Relaxed structures: amorphous C42N27Si21O10 at 3.035 g/cm³

A learned potential made each cell by melting and quenching, and DFT then relaxed it at 0 K.

A cell of the glass, at a fixed density (C41N26O10Si21), relaxed in r2SCAN+rVV10:
98
Lattice="9.5789 0 0 0 9.5789 0 0 0 9.5789" pbc="T T T"
C 1.02 6.845 0.038
O 2.918 0.025 0.108
N 0.673 1.424 0.185
N 7.86 2.564 0.358
Si 4.59 3.564 0.383
Si 7.356 4.248 0.428
N 0.632 8.348 0.459
C 7.302 0.198 0.692
O 4.512 1.96 0.703
C 2.636 4.81 0.686
C 1.916 6.203 1.085
C 7.282 1.552 1.163
C 3.275 6.84 1.166
Si 3.46 0.908 1.332
N 5.849 4.183 1.343
N 8.259 5.451 1.324
C 5.847 7.809 1.255
C 6.917 8.629 1.499
N 3.234 4.126 1.663
Si 0.646 1.808 1.844
Si 9.502 8.698 2.06
N 2.299 1.701 2.265
N 6.771 1.794 2.338
N 0.553 3.447 2.41
C 3.997 6.738 2.356
C 5.328 7.15 2.372
N 7.816 8.205 2.434
Si 9.37 4.99 2.497
C 1.215 6.198 2.46
O 4.185 9.574 2.473
Si 5.876 3.124 2.703
N 9.348 0.682 2.781
Si 2.248 3.33 2.785
N 0.72 7.562 2.992
C 7.467 7.333 3.388
C 6.118 7.053 3.517
C 2.091 5.92 3.599
C 3.394 6.364 3.573
O 4.528 2.285 3.651
Si 4.286 0.62 3.943
N 5.821 4.134 4.087
C 8.699 5.256 4.264
Si 8.834 1.191 4.42
O 8.09 2.677 4.44
N 2.6 3.56 4.447
C 8.391 6.78 4.405
C 0.317 7.401 4.398
O 5.634 0.184 4.659
Si 4.266 3.689 4.774
Si 7.361 4.085 4.815
C 1.307 6.136 4.802
C 4.124 6.627 4.763
C 5.484 6.874 4.766
O 3.106 0.353 5.007
N 0.747 1.684 5.112
N 0.282 5.045 5.26
N 0.559 8.532 5.252
Si 1.209 3.295 5.404
N 8.003 0.223 5.621
Si 1.618 0.238 5.652
C 7.638 6.916 5.709
C 6.234 7.068 5.941
Si 6.388 0.602 6.034
C 2.091 6.383 5.992
C 3.427 6.693 5.978
O 6.265 2.192 6.285
N 4.263 3.918 6.446
O 7.012 4.435 6.363
C 0.001 5.659 6.725
C 8.509 6.693 6.706
Si 9.148 9.071 6.815
Si 5.834 3.557 7.02
N 1.445 3.412 7.071
C 1.32 6.288 7.122
C 4.085 6.964 7.185
C 5.522 7.121 7.202
N 5.299 0.186 7.339
N 1.21 0.101 7.352
C 4.418 0.996 7.571
Si 3.035 3.447 7.615
C 9.079 4.603 7.737
N 3.536 1.806 7.778
C 0.159 3.408 7.772
C 8.64 7.556 7.799
N 8.304 0.552 8.113
C 1.822 6.773 8.32
C 3.239 7.035 8.327
C 6.09 7.518 8.447
O 5.735 3.586 8.615
N 8.091 5.028 8.585
C 7.505 7.91 8.695
Si 9.025 2.015 8.759
C 7.683 9.363 9.022
Si 1.406 0.032 9.068
N 3.252 4.352 9.071
Si 8.726 6.506 9.399
C 3.903 7.199 9.559
C 5.256 7.59 9.563

A cell of the glass, at a fixed density (C41N26O10Si21), relaxed in r2SCAN+rVV10:
98
Lattice="9.5789 0 0 0 9.5789 0 0 0 9.5789" pbc="T T T"
C 1.773 5.592 0.132
C 2.483 3.326 0.266
Si 7.476 0.697 0.397
Si 7.701 3.09 0.414
C 2.784 7.604 0.366
N 8.751 6.329 0.674
O 1.7 0.428 0.794
N 5.088 6.249 0.786
N 7.576 8.627 0.878
C 4.526 1.018 1.058
C 4.431 9.242 1.123
C 5.816 5.493 1.355
O 8.848 3.805 1.531
C 2.077 5.795 1.48
N 7.325 1.832 1.67
C 2.744 3.51 1.668
C 2.76 7.07 1.655
Si 8.702 7.667 1.71
Si 8.187 5.236 1.844
N 6.521 4.719 1.994
C 4.562 1.765 2.246
Si 1.17 0.364 2.293
C 2.171 4.705 2.284
O 0.331 8.551 2.331
C 4.548 8.643 2.327
C 3.804 2.944 2.503
C 3.788 7.493 2.532
O 0.316 1.664 2.661
Si 8.319 1.843 3.036
N 8.334 6.512 2.957
C 5.214 1.152 3.347
O 2.369 0.365 3.384
C 5.226 9.328 3.366
C 4.052 3.514 3.743
C 2.106 5.095 3.705
C 4.173 6.825 3.656
O 7.99 0.422 3.812
O 8.263 3.046 4.173
C 3.203 5.966 4.168
N 5.688 1.892 4.41
C 3.23 4.448 4.431
C 5.155 3.152 4.542
N 0.858 5.462 4.485
Si 8.887 6.337 4.486
C 5.144 7.259 4.535
C 5.514 8.626 4.529
Si 2.146 0.508 4.984
O 0.633 0.037 5.188
Si 8.611 9.428 5.197
N 8.373 7.761 5.342
N 7.946 5.366 5.524
O 2.453 1.95 5.647
C 5.593 3.895 5.607
C 1.388 6.071 5.61
C 2.792 6.254 5.553
Si 8.229 3.706 5.663
O 3.184 9.137 5.733
N 5.846 9.225 5.719
C 5.394 6.591 5.808
C 3.396 4.847 5.866
Si 6.288 1.339 6.042
C 4.931 5.125 6.132
Si 7.238 6.818 6.231
N 7.979 0.921 6.403
N 6.621 3.259 6.407
N 9.518 3.131 6.72
C 3.183 7.003 6.721
Si 4.405 9.197 6.84
N 2.771 4.136 6.881
C 1.03 6.341 6.892
C 4.592 7.301 6.915
N 4.742 1.485 7.03
Si 3.259 2.501 6.991
Si 9.069 1.679 7.51
Si 1.068 4.22 7.484
N 5.149 5.191 7.632
N 0.078 5.629 7.552
C 2.147 6.904 7.602
N 0.937 0.621 7.771
N 7.352 7.105 7.903
C 4.897 6.459 8.042
Si 6.324 3.966 8.088
C 0.397 9.06 8.097
N 3.613 9.27 8.451
Si 8.476 6.021 8.649
N 9.555 8.082 8.559
N 6.266 0.249 8.757
C 3.028 2.338 8.838
N 7.718 4.487 8.823
Si 2.285 0.75 8.931
Si 4.905 1.538 8.916
C 2.139 6.809 9.019
Si 6.643 8.188 9.034
N 8.528 1.791 9.102
N 5.936 2.87 9.233
C 1.652 4.288 9.22
C 5.034 7.156 9.297
C 3.948 8.389 9.557

A cell of the glass, at a fixed density (C41N26O10Si21), relaxed in r2SCAN+rVV10:
98
Lattice="9.5789 0 0 0 9.5789 0 0 0 9.5789" pbc="T T T"
Si 5.544 9.184 0.15
N 4.367 2.694 0.356
O 6.678 8.076 0.619
N 4.465 5.784 0.69
O 9.241 7.403 0.736
N 6.97 5.176 1.045
N 2.498 1.614 1.224
C 5.541 5.057 1.257
O 8.269 0.27 1.432
C 3.68 2.274 1.393
O 6.648 2.389 1.37
Si 8.066 8.223 1.459
O 4.987 0.036 1.634
N 2.476 7.921 1.618
C 1.558 4.412 1.669
Si 3.453 6.473 1.937
Si 7.67 1.549 2.175
N 2.357 5.233 2.215
C 7.608 4.911 2.28
C 0.472 3.725 2.406
C 1.85 1.411 2.525
C 5.449 4.473 2.565
C 1.504 8.326 2.568
C 8.944 4.662 2.694
C 1.22 0.061 2.806
C 0.668 2.389 2.817
C 3.992 2.404 2.761
O 4.507 7.197 2.965
O 8.029 7.721 3.014
Si 4.715 8.825 3.007
C 4.85 3.353 3.228
C 6.643 4.726 3.249
C 3.081 1.516 3.561
C 9.386 1.639 3.661
N 8.049 1.821 3.728
C 1.188 7.397 3.688
N 3.551 0.138 3.883
O 6.059 9.002 3.878
C 0.531 0.41 4.036
C 9.357 5.192 3.977
C 0.915 6.068 4.113
Si 7.227 8.026 4.402
C 5.349 3.39 4.665
C 6.537 4.351 4.681
C 1.703 8.075 4.83
C 2.989 2.058 5.045
C 1.947 5.555 4.964
C 4.177 4.173 5.08
C 9.007 4.369 5.14
C 1.04 9.301 5.099
C 2.989 3.502 5.229
C 4.396 5.523 5.152
C 3.169 6.243 5.198
C 3.96 0.072 5.257
C 1.827 4.221 5.282
C 5.461 2.12 5.428
C 7.739 3.806 5.388
C 5.942 5.583 5.446
C 2.881 7.59 5.413
C 4.29 1.438 5.522
N 6.829 6.737 5.45
O 7.941 8.908 5.598
C 0.545 3.742 5.675
C 3.811 8.525 5.98
C 6.628 1.824 6.114
N 7.644 2.724 6.193
N 1.142 0.121 6.422
Si 1.881 1.651 6.498
N 0.547 2.775 6.63
Si 7.163 0.246 6.831
Si 7.508 7.178 7.056
Si 5.667 5.127 7.27
Si 4.685 7.997 7.48
N 6.348 8.456 7.508
N 4.472 6.306 7.622
N 9.135 7.565 7.62
Si 0.168 9.167 7.704
N 8.483 0.704 7.803
Si 8.793 2.399 7.785
N 2.818 1.684 7.944
N 5.227 3.616 7.918
N 7.104 5.773 7.926
Si 3.703 3.065 8.369
N 2.584 4.326 8.535
N 7.617 3.193 8.794
Si 3.398 5.787 8.793
Si 0.312 6.751 8.944
N 2.038 6.852 8.863
O 6.011 0.966 8.953
N 9.477 5.133 9.04
N 4.106 8.616 8.99
Si 7.816 4.819 9.095
N 1.218 9.368 9.088
N 0.468 2.498 9.179
Si 1.705 1.388 9.268
Si 6.081 2.576 9.337
Si 1.135 4.04 9.423
Si 2.507 8.346 9.529

A cell of the glass, at a fixed density (C43N28O10Si21), relaxed in r2SCAN+rVV10:
102
Lattice="9.6812 0 0 0 9.6812 0 0 0 9.6812" pbc="T T T"
C 6.228 8.694 0.089
C 9.564 1.217 0.302
C 1.306 1.641 0.495
C 3.294 3.144 0.523
N 4.044 0.035 0.616
N 8.935 4.466 0.586
C 9.415 9.538 0.768
C 9.665 6.793 0.929
C 0.195 5.381 1.067
N 6.691 5.963 1.254
O 6.585 3.4 1.459
Si 7.625 4.624 1.633
C 0.577 9.013 1.734
C 1.593 1.408 1.925
C 1.127 4.908 1.883
C 0.641 7.636 1.863
Si 6.194 9.126 1.88
C 3.457 2.925 2.013
C 4.315 9.219 2.076
O 7.007 0.805 2.202
C 4.179 6.668 2.28
C 3.389 5.584 2.446
C 3.65 7.945 2.432
C 1.446 0.208 2.466
C 2.124 2.533 2.648
C 1.126 3.668 2.718
C 1.928 5.776 2.739
Si 5.952 6.493 2.66
C 3.815 4.237 2.752
C 1.571 7.173 2.791
N 6.774 7.966 2.932
O 8.326 4.822 3.068
C 3.917 0.354 3.35
C 4.146 1.915 3.262
C 2.55 8.063 3.467
Si 6.864 1.607 3.621
C 2.354 9.568 3.602
N 5.418 2.431 3.739
Si 9.249 3.651 3.687
O 8.185 2.467 3.834
C 1.668 4.549 3.896
C 2.932 2.47 4.016
Si 5.171 4.141 3.965
N 6.169 5.492 3.998
C 3.04 3.971 4.08
Si 7.639 8.557 4.223
O 9.267 8.729 4.353
N 2.969 7.463 4.704
N 6.876 0.356 4.776
C 4.587 9.298 4.782
N 0.589 4.404 4.871
N 3.927 4.376 5.107
Si 1.831 0.638 5.245
O 0.326 1.285 5.188
C 4.065 8.079 5.242
N 2.851 1.991 5.395
C 5.754 0.036 5.534
Si 6.781 6.044 5.516
N 7.625 7.459 5.484
Si 9.13 8.129 5.95
N 7.812 4.834 6.112
Si 9.538 5.146 6.224
Si 2.02 7.398 6.213
Si 3.835 3.187 6.337
N 0.451 6.785 6.285
O 1.547 9.013 6.267
C 4.424 7.051 6.364
N 5.445 6.316 6.455
Si 9.263 1.358 6.629
O 8.025 2.327 6.686
N 5.425 2.866 6.657
Si 6.907 3.485 6.912
N 8.563 9.457 6.943
C 5.949 9.587 6.992
N 3.32 6.749 7.092
N 2.849 4.07 7.429
O 0.86 1.898 7.517
C 7.257 9.396 7.536
N 3.585 0.587 7.776
N 0.138 4.481 7.77
C 4.775 0.109 7.981
Si 1.434 3.378 8.044
Si 3.653 5.353 8.426
N 6.939 4.101 8.518
Si 8.442 4.858 8.703
N 7.998 6.579 8.745
O 4.991 6.258 8.893
C 7.407 9.337 9.027
N 1.913 8.489 9.059
Si 2.592 0.357 9.257
C 7.367 1.179 9.325
N 6.181 1.65 9.335
C 2.226 7.324 9.268
N 8.563 1.844 9.426
N 2.443 6.139 9.417
C 5.041 9.47 9.412
Si 6.375 6.759 9.462
Si 5.886 3.339 9.627
N 4.271 3.926 9.582
C 8.802 7.348 9.639
C 2.045 2.824 9.655
C 8.615 8.725 9.652
